Relaxed point defects in CaSrMgP2 (Cmc21)

Each is one defect in a periodic cell, named by the atoms that it adds and removes. Nearby atoms may have rearranged, and its site needn't be the most stable one. Unless it was free, the lattice is the bulk crystal's, which may come from another functional.

Sr in place of one P atom (Ca10Mg10P19Sr11, charge +2, atomic moments summing to 0.3 μB), relaxed in r2SCAN:
50
Lattice="-2.1146 -7.8414 -7.6287 2.1146 -7.8414 7.6287 -8.4582 0 7.6287" pbc="T T T"
Sr -2.093 -6.949 -5.126
P -4.203 -8.735 -3.698
Mg -4.199 -6.238 -2.503
Sr -2.109 -3.681 -1.604
Sr -2.102 -8.471 -1.354
Sr -6.337 -8.449 -1.4
P -8.473 -6.879 0.132
P -4.19 -6.854 0.188
P -0.016 -6.923 0.233
P -6.395 -10.666 0.647
P -2.156 -10.663 0.672
P -4.124 -2.828 0.719
P -0.073 -2.842 0.687
Mg -4.336 -9.387 1.232
Mg 0.07 -9.583 1.335
Mg -8.492 -9.351 1.3
Ca -2.099 -4.892 1.295
Mg -2.086 -1.413 1.347
Sr -6.365 -7.091 2.433
Sr -2.062 -7.668 2.511
Ca -2.477 -11.128 3.435
Ca -6.419 -11.027 3.547
Ca 0.079 -3.071 3.65
Ca -4.238 -3.082 3.679
P -4.318 -8.872 3.927
P -8.488 -8.759 3.908
P 0.045 -9.19 4.037
P -2.094 -5.149 4.263
P -8.496 -12.909 4.494
P -4.305 -12.889 4.587
P -6.284 -5.014 4.57
Mg -6.375 -14.12 5.133
Mg -4.233 -6.344 5.056
Mg 0 -6.289 5.14
Mg -8.466 -6.234 5.164
Sr -6.388 -8.563 6.226
Sr -2.178 -8.521 6.249
Ca -8.456 -12.514 7.323
Ca -2.161 -4.644 7.265
Ca -4.178 -12.513 7.395
Ca -6.352 -4.683 7.405
P -4.23 -6.895 7.698
P -0.006 -6.858 7.704
P -6.264 -10.708 8.296
Mg -4.17 -9.345 8.887
Sr -6.345 -7.175 10.028
Sr -2.109 -7.038 10.042
Ca -6.001 -11.008 11.085
P -4.192 -8.756 11.51
Sr -6.264 -8.478 13.87

Sr in place of one P atom (Ca10Mg10P19Sr11, charge -2, atomic moments summing to 0.3 μB), relaxed in r2SCAN:
50
Lattice="-2.1146 -7.8414 -7.6287 2.1146 -7.8414 7.6287 -8.4582 0 7.6287" pbc="T T T"
Sr -2.086 -6.871 -5.037
P -4.209 -8.761 -3.654
Mg -4.129 -6.114 -2.498
Sr -2.11 -3.591 -1.747
Sr -6.322 -8.439 -1.387
Sr -2.095 -8.388 -1.355
P -8.496 -6.936 0.102
P 0.006 -6.968 0.285
P -4.242 -6.898 0.252
P -2.209 -10.625 0.598
P -6.424 -10.693 0.655
P -0.077 -2.864 0.768
P -4.105 -2.823 0.804
Ca -2.109 -4.908 1.14
Mg -4.367 -9.394 1.244
Mg -8.527 -9.367 1.337
Mg 0.082 -9.719 1.405
Mg -2.051 -1.438 1.393
Sr -6.426 -7.082 2.439
Sr -2.056 -7.674 2.492
Ca -2.419 -11.24 3.368
Ca -8.151 -3.323 3.375
Ca -6.44 -11.074 3.577
Ca -4.213 -3.127 3.682
Ca 0.044 -3.099 3.69
P -4.322 -8.913 3.919
P -8.475 -8.824 3.923
P 0.062 -9.102 3.981
P -2.068 -5.147 4.233
P -8.514 -12.929 4.526
P -4.392 -12.935 4.535
P -6.184 -5.073 4.566
Mg -4.159 -6.381 5.027
Mg -6.417 -14.168 5.132
Mg -0.009 -6.355 5.104
Mg -8.549 -6.066 5.157
Sr -2.149 -8.65 6.228
Sr -6.407 -8.48 6.218
Ca -2.14 -4.661 7.234
Ca -4.095 -12.479 7.302
Ca -8.472 -12.571 7.427
Ca -6.417 -4.664 7.351
P -4.185 -6.905 7.676
P -0.017 -6.909 7.659
P -6.195 -10.668 8.184
Mg -4.15 -9.351 8.887
Sr -6.344 -7.208 10.042
Sr -2.062 -7.065 10.035
P -4.174 -8.807 11.504
Sr -6.287 -8.598 13.851

Ca in place of one P atom (Ca11Mg10P19Sr10, charge +1, atomic moments summing to 0.5 μB), relaxed in r2SCAN:
50
Lattice="-2.1146 -7.8414 -7.6287 2.1146 -7.8414 7.6287 -8.4582 0 7.6287" pbc="T T T"
Sr -2.097 -6.884 -5.103
P -4.179 -8.714 -3.695
Mg -4.108 -6.133 -2.353
Ca -2.102 -3.499 -1.689
Sr -6.316 -8.456 -1.409
Sr -2.11 -8.501 -1.34
P -8.465 -6.887 0.125
P -4.235 -6.931 0.25
P -0.004 -7.007 0.29
P -0.095 -2.856 0.623
P -6.416 -10.683 0.661
P -2.182 -10.668 0.677
P -4.09 -2.828 0.685
Ca -2.102 -4.954 1.063
Mg -8.52 -9.353 1.292
Mg -4.357 -9.412 1.266
Mg -2.065 -1.417 1.341
Mg 0.071 -9.629 1.365
Sr -2.076 -7.665 2.51
Sr -6.407 -7.119 2.468
Ca -2.399 -11.161 3.442
Ca -6.417 -11.033 3.569
Ca -4.223 -3.104 3.639
Ca 0.052 -3.098 3.606
P -4.316 -8.891 3.95
P -8.525 -8.774 3.905
P 0.05 -9.151 4.047
P -2.103 -5.141 4.226
P -8.491 -12.917 4.509
P -4.275 -12.908 4.591
P -6.312 -5.032 4.583
Mg -4.234 -6.343 5.044
Mg -6.357 -14.123 5.13
Mg -0.009 -6.3 5.124
Mg -8.577 -6.11 5.302
Sr -6.411 -8.519 6.218
Sr -2.178 -8.529 6.241
Ca -2.158 -4.643 7.258
Ca -8.453 -12.527 7.38
Ca -4.155 -12.509 7.392
Ca -6.358 -4.689 7.413
P -4.213 -6.881 7.698
P -0.012 -6.865 7.691
P -6.23 -10.679 8.255
Mg -4.149 -9.346 8.868
Sr -6.332 -7.206 10.038
Sr -2.076 -7.04 10.062
Ca -6.05 -11.052 11.05
P -4.178 -8.784 11.498
Sr -6.26 -8.464 13.854

Ca in place of one P atom (Ca11Mg10P19Sr10, charge +3), relaxed in r2SCAN:
50
Lattice="-2.1146 -7.8414 -7.6287 2.1146 -7.8414 7.6287 -8.4582 0 7.6287" pbc="T T T"
Sr -2.099 -6.964 -5.185
P -4.182 -8.729 -3.72
Mg -4.124 -6.293 -2.381
Ca -2.094 -3.443 -1.536
Sr -6.329 -8.479 -1.408
Sr -2.112 -8.593 -1.331
P -8.456 -6.877 0.121
P -0.027 -6.968 0.236
P -4.194 -6.916 0.218
P -4.098 -2.838 0.644
P -0.1 -2.849 0.601
P -6.404 -10.679 0.657
P -2.158 -10.715 0.729
Ca -2.112 -4.942 1.19
Mg -8.501 -9.358 1.263
Mg -4.343 -9.412 1.258
Mg -2.09 -1.411 1.312
Mg 0.061 -9.61 1.354
Sr -6.396 -7.116 2.443
Sr -2.074 -7.669 2.522
Ca -2.442 -11.061 3.484
Ca -6.405 -11.018 3.542
Ca -4.231 -3.087 3.639
Ca 0.063 -3.091 3.585
P -4.332 -8.869 3.941
P -8.528 -8.758 3.9
P 0.037 -9.219 4.077
P -2.127 -5.144 4.245
P -8.463 -12.911 4.482
P -4.171 -12.907 4.631
P -6.403 -5.017 4.577
Mg -6.314 -14.107 5.125
Mg -4.291 -6.33 5.057
Mg -0.002 -6.242 5.143
Mg -8.534 -6.288 5.252
Sr -6.394 -8.587 6.228
Sr -2.191 -8.46 6.241
Ca -8.437 -12.514 7.315
Ca -2.179 -4.645 7.263
Ca -4.172 -12.53 7.435
Ca -6.359 -4.687 7.418
P -4.25 -6.88 7.697
P -0.001 -6.846 7.696
P -6.26 -10.709 8.311
Mg -4.153 -9.335 8.859
Sr -6.337 -7.188 10.023
Sr -2.081 -7.014 10.041
Ca -5.999 -10.944 11.085
P -4.164 -8.742 11.485
Sr -6.25 -8.419 13.843

Ca in place of one P atom (Ca11Mg10P19Sr10, charge +5), loosely relaxed in r2SCAN:
50
Lattice="-2.1146 -7.8414 -7.6287 2.1146 -7.8414 7.6287 -8.4582 0 7.6287" pbc="T T T"
Sr -2.096 -6.997 -5.28
P -4.183 -8.677 -3.719
Mg -4.451 -6.501 -2.356
Sr -6.438 -8.634 -1.382
Ca -2.08 -3.404 -1.389
Sr -2.105 -8.611 -1.323
P -8.447 -6.894 0.1
P -4.173 -6.889 0.154
P -0.037 -6.928 0.181
P -4.094 -2.828 0.637
P -0.107 -2.81 0.646
P -6.411 -10.705 0.704
P -2.163 -10.725 0.723
Mg -4.346 -9.413 1.241
Mg -8.494 -9.357 1.282
Ca -2.104 -4.918 1.271
Mg -2.118 -1.375 1.314
Mg 0.062 -9.689 1.37
Sr -6.378 -7.073 2.398
Sr -2.044 -7.677 2.515
Ca -6.402 -11.027 3.538
Ca -2.517 -10.988 3.471
Ca -4.248 -3.07 3.588
Ca 0.056 -3.076 3.602
P -4.346 -8.82 3.897
P -8.529 -8.685 3.919
P 0.009 -9.387 4.082
P -2.131 -5.133 4.247
P -8.451 -12.89 4.465
P -4.185 -12.839 4.616
P -6.392 -4.969 4.568
Mg -6.297 -14.11 5.123
Mg -4.304 -6.332 5.056
Mg 0.003 -6.148 5.186
Mg -8.211 -6.49 5.289
Sr -2.178 -8.438 6.225
Sr -6.297 -8.718 6.263
Ca -8.417 -12.503 7.293
Ca -2.2 -4.63 7.253
Ca -4.163 -12.515 7.435
Ca -6.365 -4.674 7.44
P -4.257 -6.891 7.675
P -0.001 -6.828 7.688
P -6.242 -10.745 8.356
Mg -4.134 -9.317 8.861
Sr -6.341 -7.168 9.994
Sr -2.11 -6.943 9.997
Ca -5.925 -10.866 11.097
P -4.148 -8.694 11.469
Sr -6.272 -8.411 13.829

Ca in place of one P atom (Ca11Mg10P19Sr10, charge -1, atomic moments summing to 0.5 μB), loosely relaxed in r2SCAN:
50
Lattice="-2.1146 -7.8414 -7.6287 2.1146 -7.8414 7.6287 -8.4582 0 7.6287" pbc="T T T"
Sr -2.099 -6.886 -5.008
P -4.202 -8.791 -3.672
Mg -4.069 -6.02 -2.405
Ca -2.106 -3.456 -1.808
Sr -6.299 -8.407 -1.398
Sr -2.094 -8.447 -1.379
P -8.488 -6.904 0.133
P -4.222 -6.906 0.249
P -0.002 -6.991 0.311
P -6.418 -10.677 0.639
P -2.186 -10.638 0.639
P -0.089 -2.862 0.703
P -4.103 -2.816 0.765
Ca -2.103 -4.923 1.014
Mg -4.358 -9.4 1.244
Mg -8.533 -9.361 1.315
Mg 0.08 -9.639 1.385
Mg -2.054 -1.442 1.38
Sr -6.413 -7.114 2.443
Sr -2.081 -7.644 2.503
Ca -2.451 -11.196 3.425
Ca -8.126 -3.246 3.432
Ca -6.448 -11.066 3.567
Ca 0.025 -3.115 3.639
Ca -4.203 -3.134 3.66
P -4.337 -8.902 3.925
P -8.492 -8.832 3.897
P 0.062 -9.044 4.022
P -2.073 -5.162 4.246
P -8.517 -12.924 4.534
P -4.372 -12.916 4.576
P -6.234 -5.082 4.557
Mg -4.185 -6.371 5.031
Mg -0.006 -6.357 5.12
Mg -6.406 -14.141 5.151
Mg -8.623 -5.953 5.317
Sr -2.171 -8.62 6.229
Sr -6.43 -8.474 6.217
Ca -2.144 -4.663 7.252
Ca -8.466 -12.552 7.419
Ca -4.124 -12.475 7.355
Ca -6.395 -4.66 7.364
P -4.193 -6.892 7.69
P -0.012 -6.895 7.692
P -6.219 -10.659 8.23
Mg -4.148 -9.335 8.887
Sr -6.32 -7.179 10.04
Sr -2.046 -7.053 10.071
P -4.161 -8.783 11.516
Sr -6.265 -8.566 13.864

Ca in place of one P atom (Ca11Mg10P19Sr10, charge -3, atomic moments summing to 0.4 μB), loosely relaxed in r2SCAN:
50
Lattice="-2.1146 -7.8414 -7.6287 2.1146 -7.8414 7.6287 -8.4582 0 7.6287" pbc="T T T"
Sr -2.128 -7.118 -5.033
P -4.213 -8.905 -3.614
Mg -4.12 -5.931 -2.466
Sr -6.311 -8.426 -1.377
Sr -2.101 -8.395 -1.404
Ca -2.129 -4.634 -0.214
Ca -0.022 -12.608 -0.023
P -8.523 -7.011 0.165
P -4.266 -6.856 0.213
P 0.013 -6.888 0.194
P -6.351 -10.67 0.73
P -2.163 -10.603 0.677
P -4.257 -2.88 0.979
P 0.015 -2.919 0.963
Mg -4.295 -9.284 1.248
Mg 0.011 -9.373 1.313
Mg -8.49 -9.408 1.397
Mg -2.092 -1.631 1.467
Sr -2.118 -7.131 2.445
Sr -6.447 -7.094 2.515
Ca -2.921 -11.183 3.413
Ca -7.639 -3.328 3.387
Ca -6.532 -11.085 3.655
Ca -4.063 -3.23 3.786
Ca 0.013 -3.204 3.772
P -4.284 -8.786 3.935
P 0.019 -8.742 3.873
Ca 0.009 -11.571 4.007
P -8.452 -8.882 3.978
P -4.52 -13 4.631
P -2.028 -5.102 4.618
P -8.533 -12.914 4.667
P -6.069 -5.165 4.682
Mg -4.046 -6.432 5.233
Mg 0.013 -6.433 5.229
Mg -8.568 -5.919 5.155
Mg -6.523 -14.26 5.271
Sr -2.038 -8.929 6.209
Sr -6.394 -8.414 6.221
Ca -4.177 -12.455 7.371
Ca -6.376 -4.658 7.419
Ca -2.094 -4.715 7.429
P -0.003 -7.08 7.754
P -4.144 -6.934 7.804
P -6.292 -10.592 8.3
Mg -4.165 -9.286 8.914
Sr -6.317 -7.121 10.104
Sr -2.001 -7.169 10.151
P -4.174 -8.785 11.599
Sr -6.393 -8.92 13.878

Ca in place of one P atom (Ca11Mg10P19Sr10, charge +2, atomic moments summing to 0.3 μB), relaxed in r2SCAN:
50
Lattice="-2.1146 -7.8414 -7.6287 2.1146 -7.8414 7.6287 -8.4582 0 7.6287" pbc="T T T"
Sr -2.094 -6.938 -5.127
P -4.185 -8.723 -3.712
Mg -4.142 -6.169 -2.405
Ca -2.105 -3.512 -1.604
Sr -6.319 -8.453 -1.411
Sr -2.106 -8.53 -1.347
P -8.473 -6.882 0.129
P -4.196 -6.904 0.214
P -0.019 -6.973 0.257
P -0.096 -2.86 0.614
P -6.404 -10.674 0.65
P -2.156 -10.692 0.714
P -4.097 -2.84 0.662
Ca -2.101 -4.944 1.17
Mg -8.507 -9.356 1.277
Mg -4.342 -9.408 1.255
Mg -2.08 -1.417 1.324
Mg 0.07 -9.597 1.35
Sr -6.388 -7.113 2.447
Sr -2.07 -7.673 2.524
Ca -2.471 -11.111 3.495
Ca -6.422 -11.031 3.55
Ca -8.111 -3.159 3.483
Ca -4.221 -3.101 3.642
Ca 0.057 -3.091 3.598
P -4.329 -8.876 3.941
P -8.518 -8.765 3.898
P 0.042 -9.199 4.06
P -2.098 -5.148 4.242
P -8.491 -12.915 4.485
P -4.287 -12.901 4.602
P -6.299 -5.028 4.566
Mg -4.24 -6.344 5.048
Mg -6.362 -14.122 5.128
Mg -0.004 -6.274 5.139
Mg -8.527 -6.158 5.252
Sr -6.406 -8.557 6.225
Sr -2.179 -8.506 6.241
Ca -8.45 -12.514 7.316
Ca -2.166 -4.644 7.265
Ca -4.174 -12.523 7.408
Ca -6.347 -4.687 7.399
P -4.227 -6.894 7.698
P -0.005 -6.851 7.702
P -6.259 -10.714 8.309
Mg -4.156 -9.352 8.873
Sr -6.332 -7.193 10.026
Sr -2.089 -7.03 10.055
P -4.171 -8.766 11.499
Sr -6.262 -8.458 13.853

Ca in place of one P atom (Ca11Mg10P19Sr10, charge -2, atomic moments summing to 0.8 μB), loosely relaxed in r2SCAN:
50
Lattice="-2.1146 -7.8414 -7.6287 2.1146 -7.8414 7.6287 -8.4582 0 7.6287" pbc="T T T"
Sr -2.119 -7.139 -5.064
P -4.214 -8.861 -3.608
Mg -4.177 -5.999 -2.495
Sr -6.319 -8.465 -1.37
Sr -2.107 -8.421 -1.379
Ca -2.107 -4.637 -0.239
Ca -0.031 -12.618 -0.043
P -8.513 -7.012 0.154
P -4.264 -6.855 0.189
P 0.019 -6.893 0.196
P -6.343 -10.678 0.749
P -2.164 -10.612 0.714
P -4.233 -2.889 0.935
P 0.01 -2.901 0.938
Mg 0.007 -9.378 1.317
Mg -4.302 -9.279 1.26
Mg -8.475 -9.405 1.398
Mg -2.099 -1.605 1.457
Sr -2.115 -7.149 2.445
Sr -6.44 -7.065 2.516
Ca -2.887 -11.129 3.46
Ca -7.691 -3.265 3.476
Ca -6.545 -11.076 3.659
Ca -4.061 -3.223 3.756
Ca 0.018 -3.211 3.753
Ca 0.002 -11.648 3.917
P -4.29 -8.762 3.938
P 0.018 -8.802 3.89
P -8.454 -8.853 3.987
P -4.52 -12.952 4.638
P -2.03 -5.099 4.602
P -8.537 -12.926 4.652
P -6.081 -5.124 4.694
Mg -8.519 -6 5.143
Mg -4.066 -6.412 5.227
Mg 0.007 -6.434 5.222
Mg -6.505 -14.247 5.257
Sr -2.046 -8.88 6.222
Sr -6.379 -8.458 6.24
Ca -4.213 -12.478 7.394
Ca -6.352 -4.672 7.447
Ca -2.091 -4.708 7.421
P -0.006 -7.07 7.746
P -4.147 -6.944 7.797
P -6.295 -10.613 8.358
Mg -4.151 -9.301 8.926
Sr -6.321 -7.147 10.105
Sr -2.011 -7.126 10.14
P -4.155 -8.765 11.596
Sr -6.388 -8.871 13.887

Ca in place of one P atom (Ca11Mg10P19Sr10, charge -4, atomic moments summing to 0.7 μB), loosely relaxed in r2SCAN:
50
Lattice="-2.1146 -7.8414 -7.6287 2.1146 -7.8414 7.6287 -8.4582 0 7.6287" pbc="T T T"
Sr -2.129 -7.099 -5.02
P -4.209 -8.919 -3.634
Mg -4.119 -5.89 -2.457
Sr -6.311 -8.42 -1.373
Sr -2.11 -8.375 -1.411
Ca -2.125 -4.571 -0.223
Ca -0.029 -12.592 -0.007
P -8.528 -7.02 0.174
P 0.017 -6.857 0.198
P -4.268 -6.844 0.217
P -6.328 -10.665 0.735
P -2.162 -10.59 0.654
P -4.271 -2.904 1.004
P 0.055 -2.942 0.986
Mg -4.285 -9.266 1.24
Mg 0.008 -9.367 1.302
Mg -8.478 -9.413 1.409
Mg -2.083 -1.641 1.394
Sr -2.115 -7.117 2.44
Sr -6.443 -7.081 2.521
Ca -7.603 -3.39 3.306
Ca -2.969 -11.235 3.353
Ca -6.543 -11.089 3.665
Ca -4.067 -3.238 3.775
Ca 0.017 -3.206 3.767
P -4.273 -8.79 3.93
P 0.013 -8.708 3.86
P -8.451 -8.887 3.978
Ca -0.001 -11.509 4.083
P -4.544 -13.038 4.631
P -2.025 -5.099 4.622
P -8.533 -12.916 4.678
P -6.06 -5.186 4.717
Mg -4.025 -6.447 5.246
Mg 0.013 -6.435 5.246
Mg -8.583 -5.881 5.178
Mg -6.549 -14.289 5.288
Sr -2.005 -8.986 6.217
Sr -6.4 -8.375 6.208
Ca -4.199 -12.453 7.366
Ca -6.357 -4.656 7.445
Ca -2.089 -4.721 7.432
P 0.005 -7.049 7.772
P -4.14 -6.937 7.815
P -6.3 -10.565 8.242
Mg -4.166 -9.296 8.904
Sr -1.999 -7.194 10.143
Sr -6.314 -7.129 10.116
P -4.183 -8.808 11.604
Sr -6.433 -8.975 13.888

Mg in place of one P atom (Ca10Mg11P19Sr10, charge +1, atomic moments summing to 0.5 μB), relaxed in r2SCAN:
50
Lattice="-2.1146 -7.8414 -7.6287 2.1146 -7.8414 7.6287 -8.4582 0 7.6287" pbc="T T T"
Sr -2.114 -6.989 -5.147
P -4.193 -8.672 -3.632
Mg -2.128 -4.036 -2.878
Mg -4.264 -6.175 -2.389
Sr -6.363 -8.499 -1.366
Sr -2.099 -8.504 -1.341
P -8.484 -6.899 0.143
P -4.231 -6.874 0.182
P -0.006 -6.917 0.225
Ca -2.097 -4.731 0.318
P -2.192 -10.676 0.646
P -6.375 -10.646 0.749
P -4.198 -2.816 0.864
P 0.016 -2.815 0.858
Mg -4.314 -9.325 1.25
Mg 0.011 -9.633 1.379
Mg -8.476 -9.318 1.379
Mg -2.084 -1.49 1.407
Sr -2.057 -7.375 2.499
Sr -6.366 -7.048 2.483
Ca -2.611 -11.044 3.399
Ca -7.98 -3.16 3.417
Ca -6.445 -10.998 3.625
Ca -4.151 -3.15 3.69
Ca 0.02 -3.142 3.679
P -4.288 -8.787 3.932
P 0.016 -9.282 3.978
P -8.492 -8.68 3.98
P -8.498 -12.918 4.529
P -2.076 -5.096 4.458
P -4.343 -12.881 4.601
P -6.24 -5.011 4.657
Mg -6.41 -14.177 5.171
Mg -4.17 -6.354 5.159
Mg 0.001 -6.252 5.274
Mg -8.428 -6.138 5.281
Sr -2.082 -8.715 6.258
Sr -6.369 -8.498 6.253
Ca -8.433 -12.544 7.396
Ca -4.203 -12.479 7.416
Ca -2.17 -4.665 7.359
Ca -6.323 -4.649 7.51
P 0.004 -6.938 7.749
P -4.196 -6.912 7.753
P -6.263 -10.655 8.278
Mg -4.164 -9.309 8.902
Sr -6.375 -7.222 10.068
Sr -2.097 -7.085 10.084
P -4.193 -8.753 11.559
Sr -6.343 -8.688 13.904

Mg in place of one P atom (Ca10Mg11P19Sr10, charge +3), relaxed in r2SCAN:
50
Lattice="-2.1146 -7.8414 -7.6287 2.1146 -7.8414 7.6287 -8.4582 0 7.6287" pbc="T T T"
Sr -2.108 -6.95 -5.188
P -4.156 -8.722 -3.743
Mg -4.115 -6.23 -2.258
Mg -2.045 -3.247 -1.63
Sr -6.317 -8.516 -1.422
Sr -2.117 -8.704 -1.328
P -8.46 -6.885 0.115
P -4.205 -6.989 0.233
P -0.033 -7.038 0.263
P -0.131 -2.871 0.464
P -4.077 -2.849 0.556
P -6.412 -10.679 0.685
P -2.156 -10.765 0.805
Ca -2.126 -4.994 0.847
Mg -8.52 -9.352 1.224
Mg -4.331 -9.437 1.304
Mg -2.085 -1.426 1.262
Mg 0.047 -9.624 1.385
Sr -6.416 -7.144 2.458
Sr -2.082 -7.603 2.551
Ca 0.011 -3.141 3.485
Ca -6.416 -11.02 3.553
Ca -2.425 -11.031 3.587
Ca -4.198 -3.127 3.565
P -8.571 -8.76 3.888
P -4.335 -8.861 3.962
P 0.025 -9.221 4.115
P -2.132 -5.123 4.279
P -8.457 -12.911 4.478
P -6.409 -5.04 4.58
P -4.162 -12.911 4.658
Mg -6.299 -14.116 5.126
Mg -4.292 -6.331 5.071
Mg -0.006 -6.187 5.176
Mg -8.564 -6.204 5.379
Sr -6.408 -8.592 6.239
Sr -2.171 -8.437 6.241
Ca -8.421 -12.508 7.317
Ca -2.192 -4.644 7.29
Ca -6.326 -4.685 7.42
Ca -4.196 -12.543 7.461
P -4.25 -6.881 7.707
P 0.01 -6.834 7.704
P -6.263 -10.715 8.354
Mg -4.142 -9.336 8.84
Sr -6.322 -7.201 10.028
Sr -2.053 -7 10.058
Ca -5.994 -10.928 11.15
P -4.136 -8.754 11.47
Sr -6.264 -8.396 13.814

Mg in place of one P atom (Ca10Mg11P19Sr10, charge +5), relaxed in r2SCAN:
50
Lattice="-2.1146 -7.8414 -7.6287 2.1146 -7.8414 7.6287 -8.4582 0 7.6287" pbc="T T T"
Sr -2.092 -6.943 -5.27
P -4.171 -8.688 -3.734
Mg -4.433 -6.508 -2.324
Sr -6.421 -8.664 -1.396
Sr -2.107 -8.715 -1.312
Mg -2.089 -2.837 -1.261
P -8.441 -6.896 0.095
P -4.184 -6.972 0.165
P -0.021 -7.027 0.194
P -4.046 -2.822 0.525
P -0.152 -2.815 0.503
P -6.431 -10.713 0.715
P -2.157 -10.782 0.802
Ca -2.102 -4.986 0.985
Mg -8.512 -9.346 1.235
Mg -4.337 -9.449 1.282
Mg -2.108 -1.351 1.327
Mg 0.061 -9.719 1.408
Sr -6.384 -7.122 2.404
Sr -2.04 -7.663 2.529
Ca -6.41 -11.029 3.543
Ca -4.218 -3.123 3.525
Ca 0.016 -3.115 3.503
Ca -2.471 -11.002 3.585
P -4.339 -8.838 3.921
P -8.568 -8.712 3.897
P -0.001 -9.415 4.166
P -2.136 -5.131 4.227
P -8.449 -12.892 4.469
P -4.186 -12.859 4.631
P -6.388 -5.009 4.553
Mg -4.315 -6.337 5.045
Mg -6.276 -14.11 5.116
Mg -0.009 -6.059 5.226
Mg -8.231 -6.509 5.308
Sr -2.207 -8.361 6.214
Sr -6.303 -8.744 6.276
Ca -8.39 -12.501 7.303
Ca -2.226 -4.627 7.277
Ca -4.166 -12.542 7.444
Ca -6.361 -4.689 7.411
P -4.272 -6.885 7.689
P 0.002 -6.818 7.69
P -6.234 -10.764 8.404
Mg -4.136 -9.326 8.851
Sr -6.33 -7.18 10.002
Sr -2.1 -6.93 10.007
Ca -5.952 -10.891 11.181
P -4.126 -8.72 11.452
Sr -6.253 -8.329 13.788

Mg in place of one P atom (Ca10Mg11P19Sr10, charge -1, atomic moments summing to 0.5 μB), loosely relaxed in r2SCAN:
50
Lattice="-2.1146 -7.8414 -7.6287 2.1146 -7.8414 7.6287 -8.4582 0 7.6287" pbc="T T T"
Sr -2.112 -6.976 -5.049
P -4.209 -8.736 -3.62
Mg -4.199 -6.07 -2.422
Sr -6.342 -8.468 -1.37
Sr -2.088 -8.432 -1.368
Ca -2.098 -4.687 0.052
P -8.505 -6.922 0.162
P -4.257 -6.862 0.193
P 0.019 -6.893 0.213
P -2.189 -10.639 0.631
P -6.365 -10.648 0.735
P 0.024 -2.853 0.919
P -4.217 -2.838 0.913
Mg -4.302 -9.308 1.249
Mg 0.006 -9.587 1.417
Mg -8.486 -9.342 1.399
Mg -2.076 -1.531 1.446
Sr -2.074 -7.253 2.463
Sr -6.378 -7.072 2.502
Ca -2.644 -11.073 3.404
Ca -7.96 -3.195 3.424
Ca -6.471 -11.017 3.636
Ca -4.13 -3.171 3.728
Ca 0.016 -3.159 3.732
P 0.016 -8.995 3.942
P -4.271 -8.784 3.931
P -8.467 -8.751 3.974
P -2.053 -5.083 4.524
P -8.516 -12.914 4.573
P -4.413 -12.902 4.591
Mg -0.015 -11.89 4.617
P -6.18 -5.051 4.651
Mg -6.453 -14.195 5.199
Mg -4.121 -6.372 5.174
Mg 0.003 -6.387 5.205
Mg -8.494 -6.029 5.244
Sr -2.051 -8.816 6.242
Sr -6.385 -8.459 6.237
Ca -4.207 -12.474 7.397
Ca -2.124 -4.685 7.372
Ca -8.473 -12.562 7.455
Ca -6.332 -4.656 7.478
P 0.005 -6.981 7.76
P -4.173 -6.922 7.766
P -6.27 -10.629 8.266
Mg -4.171 -9.312 8.909
Sr -6.367 -7.193 10.086
Sr -2.083 -7.128 10.107
P -4.197 -8.767 11.585
Sr -6.373 -8.795 13.903

Mg in place of one P atom (Ca10Mg11P19Sr10, charge -3), loosely relaxed in r2SCAN:
50
Lattice="-2.1146 -7.8414 -7.6287 2.1146 -7.8414 7.6287 -8.4582 0 7.6287" pbc="T T T"
Sr -2.118 -7.011 -5.033
P -4.222 -8.796 -3.61
Mg -4.105 -6.02 -2.42
Sr -6.323 -8.434 -1.363
Sr -2.064 -8.391 -1.369
Ca -2.103 -4.641 -0.065
P -8.511 -6.947 0.168
P -4.265 -6.854 0.223
P 0.019 -6.843 0.208
P -2.221 -10.619 0.586
P -6.368 -10.642 0.74
P 0.027 -2.864 0.965
P -4.231 -2.84 0.951
Mg -4.293 -9.293 1.246
Mg -8.496 -9.357 1.406
Mg -2.076 -1.562 1.47
Mg 0.003 -9.722 1.553
Sr -2.063 -7.184 2.443
Sr -6.4 -7.092 2.51
Ca -2.645 -11.128 3.362
Ca -7.953 -3.246 3.367
Ca -6.46 -11.026 3.661
Ca -4.142 -3.179 3.749
Ca 0.02 -3.147 3.774
P -4.254 -8.795 3.933
P 0.019 -8.761 3.922
P -8.454 -8.807 3.977
Mg -0.011 -11.886 4.493
P -8.506 -12.876 4.62
P -4.418 -12.947 4.594
P -6.171 -5.086 4.648
P -2.061 -5.051 4.555
Mg -6.48 -14.211 5.227
Mg -4.093 -6.389 5.181
Mg 0.006 -6.381 5.189
Mg -8.578 -5.954 5.224
Sr -1.993 -8.915 6.196
Sr -6.417 -8.398 6.242
Ca -4.183 -12.474 7.386
Ca -2.129 -4.689 7.385
Ca -8.478 -12.571 7.55
Ca -6.366 -4.646 7.454
P 0.002 -7.013 7.755
P -4.163 -6.909 7.771
P -6.241 -10.596 8.21
Mg -4.174 -9.297 8.888
Sr -2.061 -7.153 10.112
Sr -6.379 -7.145 10.085
P -4.204 -8.78 11.593
Sr -6.427 -8.895 13.865
